Relaxed structures: GaSb/In0.3125Ga0.6875As0.25Sb0.75 on GaSb(001)

Each layer is strained to the substrate's lattice, and an alloy is one quasirandom cell.

A superlattice of the two layers (As6Ga39In9Sb42), relaxed in r2SCAN:
96
Lattice="8.6394 0 0 0 8.6394 0 0 0 36.7656" pbc="T T T"
Ga 4.34 4.354 0.838
Ga 8.616 4.363 0.752
Ga 8.613 8.598 0.819
Ga 4.343 8.617 0.859
Sb 6.499 4.334 2.346
Sb 2.139 4.356 2.3
Sb 2.149 8.609 2.328
Sb 6.489 8.629 2.38
Ga 2.149 2.169 3.811
Ga 6.492 2.17 3.863
Ga 2.152 6.474 3.874
Ga 6.488 6.472 3.89
Sb 0.013 2.164 5.376
Sb 4.309 2.166 5.355
Sb 0.004 6.476 5.403
Sb 4.316 6.473 5.388
Ga 0.004 0.006 6.901
Ga 4.317 0.006 6.892
Ga 0.005 4.314 6.91
Ga 4.317 4.312 6.9
Sb 2.161 0.001 8.422
Sb 6.48 0.003 8.418
Sb 2.163 4.315 8.428
Sb 6.479 4.314 8.424
Ga 2.16 2.157 9.945
Ga 6.483 2.157 9.947
Ga 2.161 6.479 9.942
Ga 6.482 6.479 9.944
Sb 0.004 2.161 11.47
Sb 4.319 2.155 11.459
Sb 0.006 6.475 11.472
Sb 4.318 6.482 11.464
Ga 0.007 0.001 12.988
Ga 4.314 0.003 12.987
Ga 0.005 4.315 13.004
Ga 4.316 4.314 12.973
Sb 2.162 0.011 14.525
Sb 6.479 0.002 14.493
Sb 2.18 4.304 14.522
Sb 6.461 4.313 14.499
Ga 6.463 2.151 16.021
Ga 2.182 6.477 16.024
Ga 6.462 6.483 16.004
Ga 2.182 2.157 16.083
Sb 8.61 2.207 17.539
Sb 8.631 6.431 17.485
Sb 4.356 2.132 17.615
Sb 4.333 6.499 17.56
Ga 4.362 4.341 19.063
Ga 8.593 4.343 19.052
Ga 4.344 8.605 19.171
In 8.613 8.612 19.212
Sb 2.154 4.331 20.487
As 2.279 8.629 20.533
As 6.36 8.538 20.645
Sb 6.481 4.419 20.652
In 2.217 2.075 22.103
In 2.184 6.568 22.138
In 6.435 2.042 22.166
Ga 6.438 6.612 22.192
Sb 0.034 2.014 23.793
Sb 4.373 6.521 23.843
Sb 8.57 6.629 23.769
Sb 4.297 2.135 23.922
Ga 4.328 4.345 25.329
In 8.626 4.315 25.325
Ga 4.237 8.629 25.442
Ga 0.101 0.011 25.469
As 2.19 0.011 26.879
Sb 6.468 0.019 26.883
Sb 2.266 4.319 26.93
Sb 6.368 4.296 26.954
Ga 2.2 6.602 28.292
Ga 2.279 2.051 28.38
Ga 6.448 6.505 28.374
Ga 6.343 2.124 28.461
Sb 8.637 2.182 29.796
Sb 0.023 6.459 29.776
As 4.31 2.076 29.902
Sb 4.302 6.534 29.881
Ga 4.309 4.218 31.205
Ga 0.007 4.328 31.283
Ga 4.325 0.062 31.434
In 8.613 8.63 31.51
Sb 2.18 4.297 32.743
As 2.272 0.029 32.835
Sb 6.455 4.389 32.769
As 6.353 8.576 32.914
Ga 6.417 6.553 34.348
In 2.185 2.091 34.43
In 6.454 2.105 34.4
In 2.206 6.555 34.373
Sb 8.54 6.512 35.95
Sb 8.63 2.133 36.113
Sb 4.409 6.494 36.057
Sb 4.329 2.158 36.169
